Relaxed surfaces of HgCoF6 (Fm-3m)

Miller indices refer to the conventional cell with roughly a = 8.2 Å. A slab's termination, or an adsorbate's site, needn't be the most stable one. Unless it was free, the lattice is the bulk crystal's, which may come from another functional.

A (100) slab (4 Co, 24 F and 4 Hg atoms), relaxed in r2SCAN with the first 14 atoms held:
32
Lattice="5.8319 0 0 0 5.8319 0 0 0 30.116" pbc="T T F"
Co 0 0 13.013
F 1.304 1.304 13.013
F 4.528 1.304 13.013
Hg 2.916 2.916 13.013
F 1.304 4.528 13.013
F 4.528 4.528 13.013
F 0 0 14.868
F 2.916 2.916 15.248
Hg 0 0 17.103
F 1.612 1.612 17.103
F 4.22 1.612 17.103
Co 2.916 2.916 17.103
F 1.612 4.22 17.103
F 4.22 4.22 17.103
F 2.916 2.916 7.086
Co 2.916 2.916 8.845
Hg 0 0 8.939
F 1.582 1.582 8.878
F 4.25 1.582 8.878
F 1.582 4.25 8.878
F 4.25 4.25 8.878
F 2.916 2.916 10.708
F 0 0 11.184
F 2.916 2.916 18.932
F 0 0 19.408
F 1.334 1.334 21.238
F 4.497 1.334 21.238
Hg 2.916 2.916 21.177
F 1.334 4.497 21.238
F 4.497 4.497 21.238
Co 0 0 21.271
F 0 0 23.03

A (210) slab (6 Co, 36 F and 6 Hg atoms), relaxed in r2SCAN with the first 18 atoms held:
48
Lattice="8.2476 0 0 4.1238 9.159 0 0 0 26.6376" pbc="T T F"
F 4.124 3.45 11.392
F 8.248 3.79 11.563
F 4.124 0.964 12.203
Hg 4.124 5.446 12.398
F 6.404 5.446 12.398
Co 8.248 5.446 12.398
F 10.091 5.446 12.398
F 8.248 0.768 12.593
F 8.248 7.101 13.233
F 4.124 7.441 13.404
F 8.248 4.616 14.044
Co 4.124 9.097 14.239
F 5.967 9.097 14.239
Hg 8.248 9.097 14.239
F 10.528 9.097 14.239
F 4.124 4.419 14.434
F 8.248 1.594 15.074
F 4.124 1.933 15.245
F 4.124 8.003 7.065
F 4.124 5.616 8.145
F 6.151 7.291 8.628
F 10.345 7.291 8.628
Co 4.124 7.289 8.669
Hg 8.248 7.328 8.747
F 4.124 2.576 8.942
F 4.124 9.058 9.365
F 4.124 0.149 9.782
F 4.124 6.765 10.441
Co 4.124 1.827 10.537
F 2.219 1.828 10.561
F 6.029 1.828 10.561
Hg 8.248 1.763 10.565
F 8.248 6.22 10.735
F 4.124 8.322 15.903
F 2.219 3.556 16.076
Co 4.124 3.557 16.101
F 6.029 3.556 16.076
Hg 8.248 3.62 16.072
F 8.248 7.778 16.197
F 4.124 5.234 16.855
F 8.248 5.485 17.271
F 4.124 2.807 17.695
Hg 4.124 7.214 17.89
F 6.221 7.251 18.009
Co 8.248 7.253 17.968
F 10.274 7.251 18.009
F 8.248 8.925 18.495
F 8.248 6.537 19.573
